Relaxed structures: Fm-3m Al(111) on P-3m1 MgBe2N2(0001)

7 cells of Al(111) on 7 of MgBe2N2(0001), with [3-2-1] along [5-4-10]; the film is strained by +4.4% and +4.4% in the plane and −3.3% along its normal. The learned potential PET-MAD placed the film on the substrate, for up to three pairs of terminations. DFT then relaxed up to 6 Å on each side of the interface, with the rest of the substrate held and the rest of the film rigid, and the same atoms of each slab alone.

The interface (Al42Be56Mg28N56), relaxed in r2SCAN+rVV10:
182
Lattice="-1.4686 7.6311 0 -5.8744 -5.0874 0 0 0 46.08" pbc="T T F"
Be -5.872 -1.695 7.055
Be -2.935 -1.695 7.055
Be -4.403 0.849 7.055
Be -1.466 0.849 7.055
Be -5.872 3.392 7.055
Be -2.935 3.392 7.055
Be -1.466 5.936 7.055
N -5.872 -3.391 7.402
N -4.404 -0.847 7.402
N -1.466 -0.847 7.402
N -5.872 1.697 7.402
N -2.935 1.696 7.402
N -4.404 4.24 7.402
N -1.466 4.24 7.402
Mg -4.4 -2.542 8.849
Mg -5.869 0.002 8.849
Mg -2.932 0.002 8.849
Mg -7.338 2.545 8.849
Mg -4.4 2.545 8.849
Mg -1.463 2.545 8.849
Mg -2.932 5.089 8.849
N -5.87 -1.695 10.251
N -2.933 -1.695 10.251
N -4.402 0.849 10.251
N -1.465 0.849 10.251
N -5.87 3.393 10.251
N -2.933 3.393 10.251
N -1.465 5.936 10.251
Be -5.872 -3.39 10.723
Be -4.403 -0.846 10.723
Be -1.466 -0.846 10.723
Be -5.872 1.697 10.723
Be -2.934 1.697 10.723
Be -4.403 4.241 10.723
Be -1.466 4.241 10.723
Be -5.874 -1.696 12.014
Be -2.937 -1.696 12.014
Be -4.406 0.848 12.014
Be -1.469 0.848 12.014
Be -5.874 3.392 12.014
Be -2.937 3.392 12.014
Be -1.469 5.935 12.014
N -5.874 -3.392 12.493
N -4.406 -0.848 12.493
N -1.469 -0.848 12.493
N -5.874 1.696 12.493
N -2.937 1.696 12.493
N -4.406 4.239 12.493
N -1.469 4.239 12.493
Mg -4.406 -2.544 13.89
Mg -5.874 0 13.89
Mg -2.937 0 13.89
Mg 0 0 13.89
Mg -4.406 2.544 13.89
Mg -1.469 2.544 13.89
Mg -2.937 5.087 13.89
N -5.874 -1.696 15.287
N -2.937 -1.696 15.287
N -4.406 0.848 15.287
N -1.469 0.848 15.287
N -5.874 3.392 15.287
N -2.937 3.392 15.287
N -1.469 5.935 15.287
Be -5.874 -3.392 15.766
Be -4.406 -0.848 15.766
Be -1.469 -0.848 15.766
Be -5.874 1.696 15.766
Be -2.937 1.696 15.766
Be -4.406 4.239 15.766
Be -1.469 4.239 15.766
Be -5.874 -1.696 17.067
Be -2.937 -1.696 17.067
Be -4.406 0.848 17.067
Be -1.469 0.848 17.067
Be -5.874 3.392 17.067
Be -2.937 3.392 17.067
Be -1.469 5.935 17.067
N -5.874 -3.392 17.547
N -4.406 -0.848 17.547
N -1.469 -0.848 17.547
N -5.874 1.696 17.547
N -2.937 1.696 17.547
N -4.406 4.239 17.547
N -1.469 4.239 17.547
Mg -4.406 -2.544 18.943
Mg -5.874 0 18.943
Mg -2.937 0 18.943
Mg 0 0 18.943
Mg -4.406 2.544 18.943
Mg -1.469 2.544 18.943
Mg -2.937 5.087 18.943
N -5.874 -1.696 20.34
N -2.937 -1.696 20.34
N -4.406 0.848 20.34
N -1.469 0.848 20.34
N -5.874 3.392 20.34
N -2.937 3.392 20.34
N -1.469 5.935 20.34
Be -5.874 -3.392 20.82
Be -4.406 -0.848 20.82
Be -1.469 -0.848 20.82
Be -5.874 1.696 20.82
Be -2.937 1.696 20.82
Be -4.406 4.239 20.82
Be -1.469 4.239 20.82
Be -5.874 -1.695 22.116
Be -2.938 -1.696 22.116
Be -4.406 0.848 22.116
Be -1.469 0.848 22.114
Be -5.874 3.393 22.116
Be -2.938 3.392 22.115
Be -1.468 5.935 22.115
N -5.874 -3.39 22.592
N -4.406 -0.847 22.597
N -1.468 -0.849 22.591
N -5.874 1.696 22.595
N -2.938 1.695 22.59
N -4.406 4.24 22.591
N -1.467 4.24 22.593
Mg -4.405 -2.547 24
Mg -5.875 0.001 24.003
Mg -2.933 0.004 23.996
Mg -0.003 0.001 23.994
Mg -4.403 2.545 23.995
Mg -1.469 2.542 23.992
Mg -2.939 5.089 23.994
N -5.874 -1.698 25.434
N -2.935 -1.696 25.415
N -1.469 0.849 25.392
N -4.404 0.852 25.43
N -5.873 3.392 25.415
N -2.937 3.392 25.39
N -1.471 5.936 25.429
Be -5.884 -3.41 25.858
Be -4.392 -0.852 25.852
Be -1.475 -0.833 25.861
Be -5.873 1.711 25.855
Be -2.918 1.71 25.856
Be -4.395 4.234 25.853
Be -1.492 4.237 25.853
Al -5.901 -1.696 27.638
Al -2.954 -1.725 27.733
Al -4.378 0.827 27.657
Al -1.45 5.978 27.689
Al -1.486 0.83 27.818
Al -5.878 3.392 27.758
Al -2.937 3.42 27.792
Al -5.779 -4.7 30.169
Al -5.331 -1.742 30.231
Al -2.672 -0.602 30.187
Al -4.953 1.187 30.234
Al -2.186 2.281 30.19
Al -4.523 4.075 30.159
Al -1.844 5.133 30.21
Al -3.691 -1.98 32.429
Al -5.999 -0.163 32.429
Al -3.271 0.927 32.429
Al -0.544 2.017 32.429
Al -5.579 2.744 32.429
Al -2.852 3.834 32.429
Al -2.432 6.741 32.429
Al -4.74 -3.313 34.651
Al -4.32 -0.406 34.651
Al -1.593 0.684 34.651
Al -6.628 1.411 34.651
Al -3.901 2.501 34.651
Al -1.173 3.591 34.651
Al -3.481 5.409 34.651
Al -5.786 -4.648 36.864
Al -5.366 -1.741 36.864
Al -2.639 -0.651 36.864
Al -4.947 1.166 36.864
Al -2.219 2.256 36.864
Al -4.527 4.073 36.864
Al -1.8 5.163 36.864
Al -3.688 -1.99 39.12
Al -5.996 -0.173 39.12
Al -3.269 0.918 39.12
Al -0.541 2.008 39.12
Al -5.576 2.735 39.12
Al -2.849 3.825 39.12
Al -2.429 6.732 39.12

The strained slab of Fm-3m Al(111) alone (Al42), relaxed in r2SCAN+rVV10:
42
Lattice="-1.4686 7.6311 0 -5.8744 -5.0874 0 0 0 25.6" pbc="T T F"
Al -4.737 -3.317 7.167
Al -4.318 -0.41 7.167
Al -1.59 0.68 7.167
Al -6.626 1.407 7.167
Al -3.898 2.497 7.167
Al -1.171 3.587 7.167
Al -3.479 5.404 7.167
Al -5.78 -4.639 9.449
Al -5.361 -1.732 9.449
Al -2.633 -0.642 9.449
Al -4.941 1.175 9.449
Al -2.213 2.265 9.449
Al -4.521 4.082 9.449
Al -1.794 5.172 9.449
Al -3.683 -1.965 11.689
Al -5.991 -0.148 11.689
Al -3.263 0.942 11.689
Al -0.536 2.032 11.689
Al -5.571 2.759 11.689
Al -2.844 3.849 11.689
Al -2.424 6.756 11.689
Al -4.732 -3.297 13.911
Al -4.312 -0.39 13.911
Al -1.585 0.7 13.911
Al -6.62 1.427 13.911
Al -3.893 2.517 13.911
Al -1.165 3.607 13.911
Al -3.473 5.424 13.911
Al -5.778 -4.633 16.124
Al -5.358 -1.726 16.124
Al -2.631 -0.636 16.124
Al -4.939 1.181 16.124
Al -2.211 2.271 16.124
Al -4.519 4.088 16.124
Al -1.792 5.178 16.124
Al -3.68 -1.974 18.38
Al -5.988 -0.157 18.38
Al -3.261 0.933 18.38
Al -0.533 2.023 18.38
Al -5.568 2.75 18.38
Al -2.841 3.84 18.38
Al -2.421 6.747 18.38
